Relaxed structures: Pmc21 ScAlN2(010) [wurtzite (10-10)] on P21/c TaON(100)

3 cells of ScAlN2(010) on 2 of TaON(100), with [001] along [010]; the film is strained by +3.8% and +2.0% in the plane and −2.9% along its normal. The learned potential PET-MAD placed the film on the substrate, for up to three pairs of terminations. DFT then relaxed up to 6 Å on each side of the interface, with the rest of the substrate held and the rest of the film rigid, and the same atoms of each slab alone.

The interface (24 Al, 80 N, 32 O, 24 Sc and 32 Ta atoms), relaxed in r2SCAN+rVV10:
192
Lattice="5.0313 0 0 0 10.3478 0 0 0 56" pbc="T T F"
O 1.169 0.209 7.206
O 1.349 2.797 7.205
O 1.169 5.383 7.206
O 1.349 7.971 7.205
Ta 2.158 1.402 8.348
Ta 2.158 6.575 8.348
Ta 0.357 3.987 8.351
Ta 0.357 9.161 8.351
N 3.767 0.172 8.939
N 3.779 2.757 8.941
N 3.767 5.346 8.939
N 3.779 7.931 8.941
N 1.295 0.059 9.693
N 1.22 2.645 9.694
N 1.295 5.233 9.693
N 1.22 7.819 9.694
Ta 4.754 1.399 10.308
Ta 2.793 3.986 10.306
Ta 4.754 6.573 10.308
Ta 2.793 9.16 10.306
O 3.395 2.288 11.434
O 4.152 4.875 11.432
O 3.395 7.462 11.434
O 4.152 10.049 11.432
O 0.858 1.373 12.086
O 1.659 3.96 12.085
O 0.858 6.547 12.086
O 1.659 9.134 12.085
Ta 2.291 2.242 13.19
Ta 0.225 4.829 13.19
Ta 2.291 7.416 13.19
Ta 0.225 10.003 13.19
N 3.742 0.995 13.921
N 3.805 3.582 13.921
N 3.742 6.169 13.921
N 3.805 8.756 13.921
N 1.29 0.886 14.481
N 1.226 3.473 14.481
N 1.29 6.06 14.481
N 1.226 8.647 14.481
Ta 4.807 2.226 15.212
Ta 2.74 4.813 15.212
Ta 4.807 7.4 15.212
Ta 2.74 9.987 15.212
O 4.168 0.496 16.336
O 3.379 3.083 16.336
O 4.168 5.67 16.336
O 3.379 8.257 16.336
O 0.864 2.208 16.954
O 1.652 4.795 16.954
O 0.864 7.382 16.954
O 1.652 9.969 16.954
Ta 0.225 0.478 18.078
Ta 2.291 3.065 18.078
Ta 0.225 5.652 18.078
Ta 2.291 8.239 18.078
N 3.742 1.818 18.809
N 3.805 4.405 18.809
N 3.742 6.992 18.809
N 3.805 9.579 18.809
N 1.29 1.709 19.369
N 1.226 4.296 19.369
N 1.29 6.883 19.369
N 1.226 9.47 19.369
Ta 2.74 0.463 20.1
Ta 4.807 3.049 20.1
Ta 2.74 5.636 20.1
Ta 4.807 8.223 20.1
O 4.173 1.33 21.219
O 3.38 3.913 21.23
O 4.176 6.489 21.222
O 3.371 9.08 21.211
O 1.641 0.439 21.842
O 0.884 3.027 21.86
O 1.646 5.61 21.869
O 0.868 8.199 21.853
Ta 0.257 1.325 22.971
Ta 2.268 3.905 22.996
Ta 0.248 6.482 22.985
Ta 2.268 9.075 22.958
N 3.808 0.061 23.591
N 3.756 2.655 23.649
N 3.737 7.811 23.606
N 3.809 5.23 23.672
N 1.265 2.569 24.345
N 1.272 7.746 24.318
N 1.258 10.331 24.309
N 1.249 5.156 24.358
Ta 2.814 1.335 24.933
Ta 4.74 9.091 24.899
Ta 4.749 3.924 25.016
Ta 2.795 6.507 24.967
O 3.779 2.519 26.145
O 3.909 7.694 26.068
O 3.745 10.28 26.063
O 3.679 5.108 26.177
N 1.288 3.703 27.917
N 1.38 0.269 28.039
Sc 3.418 3.713 27.953
N 1.436 7.107 27.986
Sc 3.479 0.255 28.1
Sc 3.532 7.111 28.051
Al 0.875 2.001 28.8
Al 0.905 5.396 28.8
Al 0.945 8.858 28.801
N 4.023 2.016 28.996
N 4.057 5.386 29.012
N 4.083 8.849 28.994
N 1.516 1.986 30.606
N 1.53 5.41 30.605
N 1.544 8.86 30.607
Al 3.401 1.993 30.744
Al 3.41 5.404 30.749
Al 3.425 8.857 30.748
Sc 0.989 0.249 31.603
N 3.838 0.249 31.589
Sc 0.973 3.698 31.622
N 3.835 3.695 31.617
Sc 0.989 7.135 31.612
N 3.844 7.137 31.602
N 1.319 0.246 33.723
Sc 3.497 0.244 33.687
N 1.319 3.696 33.723
Sc 3.497 3.693 33.687
N 1.319 7.145 33.723
Sc 3.497 7.143 33.687
Al 0.898 1.966 34.592
Al 0.898 5.415 34.592
Al 0.898 8.864 34.592
N 4.047 1.968 34.697
N 4.047 5.417 34.697
N 4.047 8.866 34.697
N 1.531 1.969 36.353
N 1.531 5.418 36.353
N 1.531 8.868 36.353
Al 3.415 1.965 36.459
Al 3.415 5.414 36.459
Al 3.415 8.864 36.459
N 3.834 0.248 37.328
N 3.834 3.697 37.328
N 3.834 7.146 37.328
Sc 0.984 0.244 37.364
Sc 0.984 3.694 37.364
Sc 0.984 7.143 37.364
Sc 3.497 0.244 39.434
Sc 3.497 3.693 39.434
Sc 3.497 7.143 39.434
N 1.319 0.246 39.47
N 1.319 3.696 39.47
N 1.319 7.145 39.47
Al 0.898 1.966 40.339
Al 0.898 5.415 40.339
Al 0.898 8.864 40.339
N 4.047 1.968 40.444
N 4.047 5.417 40.444
N 4.047 8.866 40.444
N 1.531 1.969 42.1
N 1.531 5.418 42.1
N 1.531 8.868 42.1
Al 3.415 1.965 42.206
Al 3.415 5.414 42.206
Al 3.415 8.864 42.206
Sc 0.984 0.244 43.111
N 3.834 0.248 43.075
Sc 0.984 3.694 43.111
N 3.834 3.697 43.075
Sc 0.984 7.143 43.111
N 3.834 7.146 43.075
N 1.324 0.247 45.215
Sc 3.501 0.248 45.176
N 1.324 3.696 45.215
Sc 3.501 3.697 45.176
N 1.324 7.145 45.215
Sc 3.501 7.146 45.176
Al 0.898 1.972 46.047
Al 0.898 5.421 46.047
Al 0.898 8.87 46.047
N 4.055 1.972 46.149
N 4.055 5.422 46.149
N 4.055 8.871 46.149
N 1.543 1.971 47.828
N 1.543 5.42 47.828
N 1.543 8.87 47.828
Al 3.464 1.971 47.955
Al 3.464 5.42 47.955
Al 3.464 8.869 47.955
Sc 0.926 0.247 48.718
N 3.93 0.245 48.708
Sc 0.926 3.696 48.718
N 3.93 3.694 48.708
Sc 0.926 7.146 48.718
N 3.93 7.144 48.708

The strained slab of Pmc21 ScAlN2(010) [wurtzite (10-10)] alone (24 Al, 48 N and 24 Sc atoms), relaxed in r2SCAN+rVV10:
96
Lattice="5.0313 0 0 0 10.3478 0 0 0 34.56" pbc="T T F"
Sc 3.445 0.246 6.927
Sc 3.445 3.695 6.927
Sc 3.445 7.145 6.927
N 1.417 0.246 6.97
N 1.417 3.695 6.97
N 1.417 7.145 6.97
Al 0.938 1.971 7.722
Al 0.938 5.42 7.722
Al 0.938 8.87 7.722
N 4.044 1.971 7.836
N 4.044 5.42 7.836
N 4.044 8.869 7.836
N 1.525 1.971 9.529
N 1.524 5.42 9.529
N 1.525 8.869 9.529
Al 3.401 1.971 9.624
Al 3.401 5.42 9.624
Al 3.401 8.869 9.624
Sc 0.981 0.246 10.505
N 3.838 0.246 10.465
Sc 0.981 3.695 10.505
N 3.838 3.695 10.465
Sc 0.981 7.145 10.505
N 3.838 7.144 10.465
N 1.317 0.246 12.605
Sc 3.495 0.244 12.568
N 1.317 3.696 12.605
Sc 3.495 3.693 12.568
N 1.317 7.145 12.605
Sc 3.495 7.143 12.568
Al 0.895 1.966 13.473
Al 0.895 5.415 13.473
Al 0.895 8.864 13.473
N 4.045 1.968 13.578
N 4.045 5.417 13.578
N 4.045 8.866 13.578
N 1.529 1.969 15.235
N 1.529 5.418 15.235
N 1.529 8.868 15.235
Al 3.412 1.965 15.34
Al 3.412 5.414 15.34
Al 3.412 8.864 15.34
Sc 0.981 0.244 16.245
N 3.832 0.248 16.209
Sc 0.981 3.694 16.245
N 3.832 3.697 16.209
Sc 0.981 7.143 16.245
N 3.832 7.146 16.209
Sc 3.495 0.244 18.315
Sc 3.495 3.693 18.315
Sc 3.495 7.143 18.315
N 1.317 0.246 18.352
N 1.317 3.696 18.352
N 1.317 7.145 18.352
Al 0.895 1.966 19.22
Al 0.895 5.415 19.22
Al 0.895 8.864 19.22
N 4.045 1.968 19.325
N 4.045 5.417 19.325
N 4.045 8.866 19.325
N 1.529 1.969 20.982
N 1.529 5.418 20.982
N 1.529 8.868 20.982
Al 3.412 1.965 21.087
Al 3.412 5.414 21.087
Al 3.412 8.864 21.087
Sc 0.981 0.244 21.992
N 3.832 0.248 21.956
Sc 0.981 3.694 21.992
N 3.832 3.697 21.956
Sc 0.981 7.143 21.992
N 3.832 7.146 21.956
N 1.321 0.247 24.096
Sc 3.499 0.248 24.058
N 1.321 3.696 24.096
Sc 3.499 3.697 24.058
N 1.321 7.145 24.096
Sc 3.499 7.146 24.058
Al 0.896 1.972 24.928
Al 0.896 5.421 24.928
Al 0.896 8.87 24.928
N 4.053 1.972 25.03
N 4.053 5.422 25.03
N 4.053 8.871 25.03
N 1.541 1.971 26.71
N 1.541 5.42 26.71
N 1.541 8.87 26.71
Al 3.462 1.971 26.837
Al 3.462 5.42 26.837
Al 3.462 8.869 26.837
Sc 0.923 0.247 27.599
N 3.928 0.245 27.589
Sc 0.923 3.696 27.599
N 3.928 3.694 27.589
Sc 0.923 7.146 27.599
N 3.928 7.144 27.589
